Relaxed structures: amorphous SiO2/HfO2 with an oxide layer of 75% Lu and 25% Ta

Each slab has the added oxide between SiO2 below and HfO2 above. Learned potentials melted, quenched and relaxed it. DFT then relaxed only its middle, for up to 12 steps.

A slab (Hf24Lu6O110Si24Ta2), relaxed in r2SCAN:
166
Lattice="10.5 0 0 0 10.5 0 0 0 29" pbc="T T F"
O 1.498 8.148 5.027
O 9.318 9.075 5.129
O 4.139 8.991 5.156
O 3.448 6.298 5.447
O 6.758 9.815 5.396
Si 2.994 7.885 5.63
Si 0.307 8.926 5.818
O 0.81 10.486 5.921
Si 5.265 9.789 6.082
Si 8.231 9.89 6.055
O 5.073 0.924 6.257
O 8.931 0.849 6.446
O 4.364 3.748 6.487
O 0.397 2.699 6.699
Si 3.603 5.219 6.707
Si 0.012 1.104 6.809
Si 4.455 2.186 7.094
O 2.082 4.79 7.138
O 2.825 8.132 7.237
O 10.45 8.149 7.236
O 2.952 1.601 7.292
O 5.263 8.869 7.46
O 8.076 9.159 7.488
Si 1.056 3.74 7.808
O 4.382 6.175 7.815
O 8.307 6.559 7.907
Si 4.171 7.804 8.096
Si 9.045 8.014 8.066
O 0.596 0.721 8.307
O 7.979 3.937 8.306
O 5.297 2.321 8.493
Si 2.056 1.378 8.626
O 6.665 4.502 8.608
O 10.365 4.466 8.614
Si 8.916 5.209 8.773
O 1.796 2.928 9.024
Si 5.85 3.416 9.537
O 3.961 8.04 9.65
O 9.403 8.377 9.602
O 2.601 0.478 9.871
O 4.695 4.269 10.282
O 9.006 5.562 10.344
O 1.35 7.601 10.291
O 6.857 2.677 10.514
Si 2.896 7.698 10.812
Si 10.481 8.325 10.783
O 0.475 9.819 11.307
Si 2.045 10.376 11.278
O 3.269 6.275 11.433
Si 3.945 4.809 11.627
O 2.92 9.075 11.726
Si 8.746 6.157 11.826
O 8.976 1.785 11.905
Si 7.412 1.983 11.858
O 2.79 3.694 11.932
O 7.161 6.38 11.951
O 9.759 7.478 11.99
O 6.615 0.569 12.083
O 1.961 1.104 12.342
O 4.937 4.941 12.872
Si 2.238 2.624 12.99
O 6.876 2.946 13.076
O 8.987 5.255 13.184
O 5.886 8.872 13.242
O 8.552 9.606 13.268
Si 7.007 10.07 13.305
Lu 10.149 0.888 13.355
Hf 6.842 4.957 13.405
O 0.829 2.955 13.673
O 3.366 2.416 14.163
O 0.884 6.787 14.363
Lu 9.609 8.044 14.496
O 3.567 7.078 14.574
O 6.736 0.323 14.726
Ta 5.321 7.771 14.659
O 0.508 9.741 14.714
O 6.802 6.602 14.796
Lu 5.829 2.252 14.992
O 9.158 1.432 15.089
O 6.539 4.229 15.325
Lu 0.377 4.546 15.27
Si 2.14 6.919 15.385
O 2.538 0.49 15.662
Si 2.89 2.062 15.746
O 5.441 8.682 16.149
O 8.824 9.242 16.137
Si 1.41 9.893 16.056
O 2.024 5.574 16.229
O 9.248 6.71 16.227
O 1.685 2.956 16.33
O 2.054 8.358 16.262
Ta 8.186 0.58 16.399
O 4.277 2.381 16.458
O 9.214 3.964 16.46
Hf 7.761 5.343 16.495
O 6.792 1.827 16.848
O 0.91 10.169 17.589
O 9.236 1.174 17.838
O 7.157 6.874 17.798
Hf 8.87 8.076 17.904
O 3.888 4.718 18.149
O 7.416 9.697 18.124
O 7.375 4.311 18.236
Lu 5.395 3.179 18.269
Hf 2.132 3.744 18.307
O 0.31 4.818 18.273
O 3.712 7.326 18.259
O 3.84 9.896 18.264
O 0.342 7.714 18.402
Lu 5.531 8.5 18.385
Hf 9.373 3.294 18.6
Hf 2.192 8.546 18.57
O 3.343 2.268 18.984
O 0.698 2.405 19.034
Hf 0.145 0.568 19.582
O 5.831 1.625 19.555
Hf 3.88 5.96 19.747
O 8.878 6.988 19.69
Hf 7.455 0.461 19.783
Hf 4.025 0.606 19.772
Hf 7.218 5.765 19.776
Hf 0.319 6.144 19.781
O 5.655 7.01 19.958
O 8.907 1.856 20.085
O 9.186 9.73 20.085
O 1.978 10.026 20.105
O 5.561 4.463 20.198
O 9.086 4.523 20.215
O 2.099 4.718 20.156
O 5.663 9.747 20.242
O 0.339 0.443 21.856
O 3.824 0.435 21.85
O 7.344 0.438 21.855
O 0.341 5.692 21.851
O 3.841 5.688 21.854
O 7.322 5.691 21.855
O 3.833 3.159 22.037
O 7.329 3.165 22.043
O 0.339 8.415 22.043
O 3.837 8.411 22.045
O 0.335 3.169 22.053
O 7.341 8.415 22.053
Hf 2.087 4.282 22.334
Hf 5.579 4.285 22.338
Hf 9.082 4.28 22.336
Hf 2.088 9.533 22.336
Hf 5.587 9.526 22.334
Hf 9.091 9.534 22.342
Hf 0.335 1.696 23.439
Hf 3.831 1.695 23.431
Hf 7.332 1.698 23.434
Hf 0.339 6.949 23.433
Hf 3.836 6.945 23.438
Hf 7.336 6.944 23.44
O 2.083 0.404 23.811
O 5.582 0.404 23.798
O 9.089 0.406 23.813
O 2.089 5.655 23.805
O 5.582 5.653 23.816
O 9.084 5.655 23.802
O 2.089 2.847 23.862
O 5.579 2.845 23.862
O 9.078 2.845 23.861
O 2.086 8.097 23.864
O 5.586 8.095 23.865
O 9.091 8.095 23.865

A slab (Hf24Lu6O110Si24Ta2), relaxed in r2SCAN:
166
Lattice="10.5 0 0 0 10.5 0 0 0 29" pbc="T T F"
O 9.98 6.447 5.036
O 8.835 9.25 5.057
O 1.002 4.284 5.383
O 8.344 1.584 5.464
Si 9.176 7.733 5.675
O 4.013 0.08 5.838
O 3.7 4.014 5.8
O 8.813 4.104 5.778
O 5.351 8.254 5.831
O 2.123 1.965 5.903
Si 10.143 5.045 5.877
O 7.734 7.048 5.867
Si 8.335 0.041 5.986
O 6.27 3.27 6.048
Si 2.203 3.553 6.208
Si 7.845 2.907 6.299
O 1.362 9.98 6.262
O 6.756 10.362 6.325
O 5.545 5.747 6.418
Si 2.582 0.539 6.49
Si 6.294 7.138 6.548
Si 5.262 9.753 6.454
Si 5.084 4.227 6.616
O 10.095 8.07 6.972
O 9.394 0.018 7.241
Si 0.196 9.522 7.327
O 10.331 5.324 7.479
O 1.98 3.914 7.796
O 7.871 2.614 7.914
O 4.989 9.603 8.041
O 2.798 0.661 8.09
O 6.611 7.559 8.095
O 4.756 4.007 8.186
Si 0.583 4.335 8.526
O 10.26 2.956 8.699
O 0.914 9.46 8.776
O 3.968 6.466 8.938
Si 6.052 8.783 9.026
Si 8.731 2.762 9.248
Si 2.168 10.298 9.293
Si 4.551 4.996 9.424
O 7.201 9.778 9.558
O 3.05 9.094 9.88
O 8.422 4.159 10.049
O 1.01 5.012 10.004
Si 3.728 7.657 10.069
O 8.373 1.547 10.241
O 5.97 5.117 10.196
O 5.264 8.159 10.315
O 1.679 0.87 10.37
O 3.496 4.378 10.472
O 7.937 6.883 10.586
Si 7.477 5.291 10.693
Si 7.423 0.315 10.797
Si 2.27 5.265 11.089
O 5.896 0.865 11.182
O 2.849 6.84 11.164
Si 1.701 0.584 11.962
O 8.118 10.146 12.069
Si 7.871 7.028 12.232
O 3.296 0.647 12.251
O 7.688 5.347 12.347
Si 4.851 0.819 12.417
O 1.026 9.711 12.414
O 0.741 1.686 12.671
O 2.096 4.962 12.654
O 6.59 7.77 12.823
O 9.212 7.591 12.937
O 5.074 2.222 13.242
Lu 9.799 10.405 13.347
Lu 10.034 3.242 13.357
O 5.375 10.122 13.422
O 8.539 1.871 13.578
Si 5.795 8.58 13.993
O 10.297 5.211 14.116
Lu 3.229 5.999 14.29
O 4.542 7.683 14.4
Ta 10.221 6.984 14.47
Lu 6.968 0.912 14.553
Si 4.59 2.954 14.651
O 1.572 7.351 14.844
O 4.834 4.551 14.874
O 3.001 2.778 14.976
O 6.885 9.135 15.087
O 10.174 9.091 15.087
O 0.135 2.631 15.334
O 5.719 2.265 15.623
O 8.484 0.723 16.017
O 9.271 6.863 16.043
Ta 1.636 3.427 16.26
O 2.292 5.207 16.266
O 1.991 0.1 16.444
Hf 1.387 8.821 16.38
O 8.177 4.195 16.515
Lu 8.454 9.049 16.657
Hf 9.118 2.389 16.888
Lu 5.891 4.072 17.039
O 0.134 4.032 17.5
O 2.381 2.626 17.737
O 2.768 7.974 17.708
Hf 8.833 5.683 17.833
O 0.063 9.262 17.871
O 4.788 2.558 18.02
O 7.756 7.419 17.987
O 7.409 2.259 18.142
O 10.484 1.63 18.232
O 7.209 9.947 18.237
O 0.323 6.611 18.332
Hf 1.804 0.652 18.391
O 4.11 5.007 18.418
Hf 2.345 6.038 18.358
O 3.864 0.071 18.468
Hf 5.767 0.862 18.709
O 6.958 4.965 18.669
Hf 3.675 3.349 19.513
Hf 0.29 3.268 19.605
O 9.254 4.623 19.581
Hf 0.394 8.215 19.621
O 1.917 4.539 19.679
Hf 7.09 8.455 19.652
Hf 3.795 8.897 19.731
Hf 7.543 3.44 19.807
O 1.839 9.739 19.825
O 5.388 7.458 20.029
O 2.072 2.007 20.108
O 2.224 7.253 20.131
O 5.634 2.315 20.233
O 9.02 7.758 20.216
O 5.571 9.954 20.152
O 9.092 2.198 20.278
O 0.302 3.339 21.819
O 3.801 3.338 21.822
O 7.306 3.343 21.825
O 0.307 8.589 21.831
O 3.816 8.592 21.83
O 7.312 8.593 21.834
O 0.307 0.815 22.013
O 3.807 0.816 22.02
O 7.308 0.819 22.026
O 0.307 6.068 22.017
O 3.807 6.069 22.017
O 7.307 6.069 22.024
Hf 2.056 1.933 22.304
Hf 5.556 1.934 22.311
Hf 9.058 1.934 22.307
Hf 2.058 7.184 22.312
Hf 5.559 7.186 22.316
Hf 9.059 7.188 22.317
Hf 0.305 4.598 23.402
Hf 3.804 4.598 23.404
Hf 7.306 4.599 23.408
Hf 0.309 9.852 23.409
Hf 3.808 9.85 23.411
Hf 7.309 9.851 23.416
O 2.055 0.502 23.835
O 5.555 0.501 23.84
O 9.062 0.502 23.837
O 2.054 3.309 23.772
O 5.554 3.308 23.778
O 9.056 3.31 23.776
O 2.056 5.748 23.833
O 5.553 5.748 23.839
O 9.058 5.749 23.837
O 2.061 8.56 23.781
O 5.559 8.562 23.786
O 9.059 8.561 23.789

A slab (Hf24Lu6O110Si24Ta2), relaxed in r2SCAN:
166
Lattice="10.5 0 0 0 10.5 0 0 0 29" pbc="T T F"
O 6.786 10.088 5.137
O 9.535 0.22 5.342
O 4.285 0.281 5.33
O 1.712 0.873 5.265
O 4.627 8.132 5.396
O 4.343 5.45 5.644
O 7.779 2.079 5.696
O 3.583 2.873 5.689
O 2.183 6.984 5.711
Si 5.308 9.598 5.747
Si 8.001 0.454 5.875
Si 3.167 1.306 5.898
O 9.868 6.897 6.021
Si 0.483 0.132 6.077
Si 3.774 6.914 6.108
O 8.024 4.979 6.288
O 0.832 9.074 6.35
Si 4.42 4.039 6.471
Si 0.841 7.464 6.499
Si 7.532 3.424 6.62
O 5.934 3.531 6.678
Si 8.569 6.41 6.91
O 7.524 7.674 7.152
O 5.565 9.463 7.344
O 7.997 10.326 7.404
O 0.487 0.898 7.524
O 3.092 1.121 7.503
O 3.866 6.94 7.752
Si 7.041 9.083 7.906
O 8.294 2.97 7.971
O 3.903 4.361 7.986
O 1.005 6.893 8.023
O 9.058 6.115 8.421
Si 1.804 0.98 8.468
O 0.346 4.43 8.715
Si 9.225 4.31 8.799
Si 3.947 5.738 8.859
Si 1.005 5.883 9.293
O 2.042 10.079 9.288
O 7.013 8.66 9.468
O 1.695 2.128 9.6
O 2.578 5.71 9.727
O 5.247 5.86 9.784
O 4.436 9.369 10.1
O 8.822 4.077 10.31
O 0.198 6.482 10.531
Si 2.974 9.872 10.593
Si 5.889 9.002 10.68
Lu 9.087 7.756 10.764
O 9.986 9.572 11.032
Si 1.917 2.005 11.222
O 3.074 0.813 11.378
Si 5.622 6.032 11.361
O 7.136 5.498 11.552
O 5.754 7.652 11.607
O 2.329 8.769 11.62
O 6.639 10.036 11.562
Si 8.293 4.362 11.812
O 0.583 1.357 11.901
O 2.272 3.359 11.962
Si 10.225 0.043 12.263
O 7.639 2.956 12.266
O 4.57 5.397 12.345
O 8.516 7.833 12.75
O 8.824 0.587 12.897
O 9.307 4.97 12.871
Si 7.772 1.756 13.324
Lu 2.884 4.814 13.315
O 6.373 1.021 13.541
Ta 2.224 8.69 13.529
Lu 7.028 9.241 13.488
O 0.506 9.731 13.544
O 3.824 9.559 13.688
O 2.163 6.858 13.97
Lu 8.87 6.472 14.284
Lu 4.591 0.858 14.572
O 3.33 2.99 14.649
O 8.228 2.346 14.766
O 7.028 7.454 15.049
O 8.374 9.639 15.094
O 4.504 5.171 15.206
O 7.635 4.779 15.418
O 10.345 7.57 15.534
O 0.26 1.289 15.582
O 1.229 4.711 15.636
O 2.026 9.014 15.594
O 5.728 9.974 15.628
O 5.752 2.834 15.653
Si 7.415 3.205 15.848
Si 4.342 3.667 15.77
Hf 10.16 9.881 15.8
O 2.931 0.952 16.119
Hf 1.582 2.627 16.123
Hf 6.103 5.997 16.113
Ta 1.308 6.5 16.303
Hf 7.008 9.022 16.669
Si 2.523 10.034 16.771
O 3.5 3.474 17.123
O 2.954 6.752 17.068
O 7.803 2.738 17.338
O 5.745 7.482 17.364
O 8.823 9.823 17.464
O 1.062 10.096 17.519
O 6.125 4.78 17.67
O 8.056 6.67 17.949
O 3.572 9.735 17.938
O 1.213 2.853 18.02
O 0.59 6.532 18.052
O 6.392 9.922 18.543
Hf 6.792 3.109 19.02
O 5.043 2.2 19.13
Hf 6.164 6.433 19.145
Hf 3.41 3.298 19.2
Lu 2.806 6.583 19.238
Hf 9.368 6.684 19.338
O 9.722 4.644 19.431
O 4.379 5.088 19.386
Hf 8.353 10.085 19.406
Hf 4.674 9.743 19.538
Hf 0.998 10.105 19.52
O 10.032 1.03 19.583
O 10.036 8.722 19.572
Hf 0.208 3.05 19.735
O 4.765 7.858 19.704
O 2.202 1.379 19.974
O 7.491 1.405 19.966
O 1.907 4.546 19.976
O 7.193 4.858 20.005
O 7.557 8.094 19.992
O 2.214 8.528 19.998
O 3.586 3.058 21.589
O 8.836 3.054 21.585
O 3.586 6.556 21.587
O 8.835 6.552 21.586
O 3.586 10.055 21.588
O 8.835 10.052 21.586
O 1.057 3.054 21.784
O 6.308 3.053 21.783
O 1.058 6.555 21.782
O 6.306 6.553 21.781
O 1.058 10.055 21.783
O 6.306 10.053 21.781
Hf 2.17 1.305 22.072
Hf 7.42 1.303 22.068
Hf 2.17 4.806 22.072
Hf 7.421 4.803 22.068
Hf 2.171 8.305 22.071
Hf 7.42 8.304 22.068
Hf 4.835 3.053 23.173
Hf 10.083 3.053 23.172
Hf 4.834 6.553 23.172
Hf 10.083 6.553 23.171
Hf 4.834 10.053 23.172
Hf 10.084 10.052 23.172
O 3.536 1.306 23.546
O 8.786 1.306 23.543
O 3.536 4.81 23.547
O 8.786 4.805 23.544
O 3.537 8.306 23.547
O 8.786 8.304 23.543
O 0.728 1.303 23.596
O 5.979 1.303 23.594
O 0.727 4.803 23.594
O 5.979 4.802 23.593
O 0.728 8.304 23.595
O 5.979 8.303 23.591

A slab (Hf24Lu6O110Si24Ta2), relaxed in r2SCAN:
166
Lattice="10.5 0 0 0 10.5 0 0 0 29" pbc="T T F"
O 10.209 9.089 5.215
O 7.659 10.104 5.205
O 9.969 1.146 5.302
O 5.818 1.536 5.32
O 5.078 9.391 5.28
O 4.571 6.675 5.396
O 2.568 8.235 5.415
O 1.618 2.688 5.565
Si 9.177 10.267 5.735
Si 6.171 0 5.781
O 4.926 4.071 5.767
O 2.42 5.132 5.806
Si 4.148 8.184 5.869
Si 1.2 8.951 5.929
O 1.77 10.483 5.941
O 7.561 3.459 5.955
Si 0.911 1.338 6.071
Si 6.017 2.934 6.159
Si 4.015 5.354 6.184
Si 1.333 4.062 6.4
O 10.188 4.301 6.407
Si 8.727 3.839 7.044
O 0.701 8.116 7.233
O 6.209 0.022 7.411
O 9.097 10.41 7.375
O 4.386 8.223 7.492
O 0.667 1.459 7.671
O 5.759 2.565 7.73
O 4.184 5.686 7.793
O 1.819 3.884 7.921
O 8.077 5.046 7.905
O 8.884 2.545 8.017
Si 9.695 1.157 8.261
Si 5.887 1.155 8.521
Si 4.749 7.035 8.552
O 1.283 6.228 8.844
O 6.361 6.863 8.762
Si 0.97 7.788 8.768
Si 7.357 5.703 9.205
Si 1.604 4.719 9.3
O 2.163 8.627 9.454
O 4.612 0.868 9.556
O 7.164 1.019 9.553
O 10.172 8.203 9.623
O 10.027 0.72 9.764
O 0.297 4.126 10.048
O 4.3 7.296 10.035
O 6.434 4.691 10.103
O 8.426 6.412 10.189
O 2.834 4.783 10.35
O 7.801 9.052 10.352
Si 8.938 7.904 10.625
Si 3.086 8.099 10.659
Si 7.358 0.026 10.845
O 8.427 3.626 11.097
Si 4.473 0.443 11.152
Si 10.06 0.821 11.346
O 3.627 9.458 11.345
Si 9.983 3.864 11.412
Si 6.959 4.151 11.537
O 5.959 0.016 11.644
O 2.452 7.055 11.734
O 8.52 0.608 11.839
Si 3.051 5.462 11.833
O 10.47 2.338 11.896
O 3.595 1.24 12.22
O 4.632 5.596 12.179
O 9.315 7.891 12.173
O 0.527 10.438 12.25
O 6.209 3.033 12.37
O 10.093 4.875 12.608
O 7.08 5.41 12.74
O 2.401 4.567 12.954
Lu 2.41 10.079 13.133
Si 5.595 6.048 13.409
Lu 9.066 6.386 13.55
O 5.413 7.582 13.743
Lu 10.229 1.696 14.057
Lu 2.776 3.084 14.335
O 1.815 1.125 14.411
Lu 6.575 3.176 14.428
O 5.348 5.077 14.741
O 8.29 1.955 14.824
O 0.589 3.381 14.907
O 7.51 6.719 15.05
O 1.906 9.137 14.99
O 4.744 2.486 15.153
O 9.918 5.885 15.57
O 4.892 10.104 15.561
Lu 5.749 8.215 15.77
O 10.243 0.675 16.06
O 2.706 4.441 16.098
Ta 1.524 0.001 16.168
O 7.934 4.024 16.296
Hf 0.707 4.604 16.469
O 4.031 7.143 16.497
Hf 4.826 1.173 16.684
Hf 4.537 4.958 16.727
Ta 8.2 5.973 16.665
O 2.786 1.193 16.819
Hf 8.703 2.156 16.819
O 8.38 7.874 17.15
O 6.882 1.511 17.272
O 0.106 2.982 17.548
O 6.353 6.049 17.545
O 5.195 3.361 17.7
O 1.323 6.175 17.812
O 1.667 9.277 17.773
O 6.192 9.343 17.849
Hf 2.861 7.444 18.068
O 9.347 5.459 18.183
O 3.901 5.642 18.61
O 9.449 10.448 18.601
Hf 8.054 8.992 18.667
O 4.636 1.017 18.808
O 8.493 2.608 18.984
Hf 6.38 2.47 19.138
O 4.227 8.057 19.398
Hf 10.452 2.567 19.516
Hf 0.144 6.203 19.48
Hf 5.608 6.197 19.483
Hf 0.493 9.552 19.477
Hf 5.244 9.804 19.531
O 9.575 7.988 19.597
O 1.15 0.93 19.946
O 1.565 7.749 19.948
O 6.844 0.584 20.022
O 0.883 4.297 19.954
O 6.493 4.404 19.968
O 6.778 7.895 19.981
O 0.181 2.584 21.627
O 5.431 2.586 21.631
O 0.186 6.087 21.63
O 5.434 6.084 21.63
O 0.184 9.588 21.63
O 5.434 9.587 21.632
O 2.709 2.586 21.829
O 7.96 2.585 21.827
O 2.713 6.084 21.828
O 7.962 6.085 21.825
O 2.712 9.586 21.828
O 7.961 9.585 21.834
Hf 1.599 0.834 22.113
Hf 6.849 0.835 22.117
Hf 1.599 4.335 22.114
Hf 6.848 4.335 22.114
Hf 1.601 7.835 22.114
Hf 6.85 7.835 22.116
Hf 4.184 2.585 23.218
Hf 9.436 2.584 23.215
Hf 4.187 6.083 23.217
Hf 9.435 6.084 23.215
Hf 4.186 9.585 23.217
Hf 9.438 9.584 23.218
O 0.234 0.836 23.587
O 3.041 0.835 23.64
O 5.482 0.837 23.589
O 8.293 0.837 23.642
O 0.231 4.335 23.585
O 3.04 4.335 23.643
O 5.482 4.334 23.587
O 8.29 4.335 23.638
O 0.233 7.836 23.586
O 3.042 7.836 23.639
O 5.483 7.833 23.588
O 8.292 7.832 23.642

A slab (Hf24Lu6O110Si24Ta2), relaxed in r2SCAN:
166
Lattice="10.5 0 0 0 10.5 0 0 0 30" pbc="T T F"
O 7.376 3.233 5.343
O 6.539 0.26 5.751
Si 7.037 1.801 6.128
O 9.09 5.178 6.243
O 6.461 5.6 6.297
Si 7.638 4.477 6.384
O 8.537 1.467 6.656
O 10.352 9.984 6.712
O 4.227 7.091 6.756
O 6.605 8.215 6.815
O 0.634 2.072 6.936
O 5.668 2.308 6.868
O 10.481 7.232 6.971
Si 6.073 9.755 6.967
Si 5.798 6.813 7.126
O 4.453 9.65 7.104
Si 9.944 0.983 7.242
O 2.06 8.692 7.238
O 3.15 3.108 7.333
O 0.946 4.693 7.345
Si 10.15 5.696 7.368
Si 0.469 8.68 7.488
Si 3.575 8.362 7.574
Si 1.544 3.213 7.674
O 7.687 3.846 7.882
Si 4.573 2.698 7.994
O 6.627 10.364 8.383
O 5.784 6.479 8.733
O 9.738 0.863 8.843
O 4.537 1.378 8.949
O 5.279 3.87 8.908
O 9.519 5.755 8.861
O 0.088 8.867 9.07
O 3.736 7.984 9.163
O 1.504 2.949 9.261
Si 6.876 3.673 9.266
Si 5.978 0.838 9.515
O 6.983 2.11 9.713
Si 4.634 6.814 9.834
Si 9.779 10.075 9.867
O 3.848 5.469 10.206
O 7.604 4.636 10.343
Si 9.169 5.137 10.32
O 8.297 9.735 10.464
O 10.068 3.834 10.721
Si 1.117 3.359 10.776
O 5.879 0.102 10.95
O 0.073 10.409 11.221
O 5.083 7.397 11.275
O 4.228 2.959 11.396
O 9.441 6.29 11.403
Si 3.662 4.426 11.458
O 2.026 4.468 11.501
O 1.457 2.019 11.64
Si 7.324 10.162 11.712
Si 0.676 0.814 12.402
Lu 3.756 1.058 12.4
O 7.798 0.916 12.596
Si 4.287 6.964 12.636
O 4.381 5.288 12.739
O 7.077 8.908 12.702
O 2.809 7.464 12.822
Si 9.471 6.338 13.024
O 1.867 10.464 13.068
O 4.823 10.026 13.361
O 10.18 1.44 13.486
O 7.951 5.983 13.579
O 10.455 5.212 13.665
O 9.915 7.764 13.67
Si 5.877 8.976 13.85
O 5.301 7.383 13.856
O 3.952 2.149 14.072
O 6.599 2.79 14.105
Lu 1.584 8.534 14.077
Ta 8.441 1.888 14.201
Lu 6.146 5.04 14.377
Si 5.222 2.333 14.979
O 9.057 3.522 15.013
Si 10.217 4.694 15.215
Lu 8.125 7.429 15.252
O 6.647 9.079 15.262
O 3.204 9.321 15.511
O 8.334 0.764 15.581
O 1.061 4.115 15.819
O 5.08 3.732 15.873
O 1.42 7.62 16.012
O 5.607 1.252 16.105
O 9.634 5.974 16.122
O 6.633 6.089 16.112
O 9.041 8.697 16.652
Hf 7.378 10.024 17.046
Ta 2.927 8.456 17.055
O 4.059 6.982 17.213
Hf 10.479 7.485 17.433
Lu 2.279 4.204 17.463
O 3.301 2.23 17.658
Hf 5.521 2.597 17.734
O 6.481 8.305 17.868
Hf 5.813 6.097 17.962
O 1.243 9.025 18.079
O 6.958 1.186 18.181
O 1.355 6.112 18.155
O 6.868 4.045 18.271
O 4.357 4.563 18.484
O 3.773 9.583 18.558
O 8.277 9.675 18.906
O 0.913 3.883 19.141
Hf 3.077 1.025 19.207
O 7.662 6.287 19.176
O 1.005 0.898 19.294
O 10.168 7.621 19.567
O 4.95 2.025 19.657
Hf 7.22 8.203 19.736
O 5.333 7.199 19.826
Hf 7.859 4.413 20.022
Lu 7.755 0.804 20.139
O 8.935 2.615 20.062
Hf 0.942 5.947 20.082
Hf 0.74 9.337 20.098
O 2.214 7.662 20.346
Hf 0.499 2.501 20.413
Hf 4.161 3.793 20.39
Hf 4.013 8.54 20.385
O 2.604 2.413 20.61
O 6.067 9.765 20.697
O 6.026 4.606 20.839
O 9.659 5.114 20.81
O 2.62 10.129 20.831
O 2.621 5.06 20.856
O 9.657 10.37 20.891
O 0.789 3.581 22.45
O 4.283 3.582 22.448
O 7.786 3.587 22.444
O 0.784 8.833 22.446
O 4.292 8.834 22.444
O 7.783 8.835 22.447
O 0.785 0.857 22.646
O 4.289 0.858 22.64
O 7.787 0.863 22.631
O 0.789 6.107 22.642
O 4.286 6.109 22.638
O 7.786 6.11 22.639
Hf 2.537 4.992 22.934
Hf 6.035 4.994 22.929
Hf 9.536 4.996 22.929
Hf 2.536 10.245 22.929
Hf 6.038 10.242 22.929
Hf 9.534 10.245 22.93
Hf 0.786 2.33 24.034
Hf 4.288 2.327 24.031
Hf 7.786 2.329 24.026
Hf 0.786 7.579 24.029
Hf 4.288 7.579 24.029
Hf 7.785 7.579 24.03
O 2.536 3.62 24.408
O 6.035 3.619 24.399
O 9.535 3.622 24.401
O 2.537 8.872 24.398
O 6.036 8.871 24.405
O 9.531 8.872 24.402
O 2.538 1.179 24.457
O 6.041 1.178 24.454
O 9.531 1.181 24.457
O 2.538 6.431 24.457
O 6.035 6.428 24.456
O 9.536 6.431 24.455
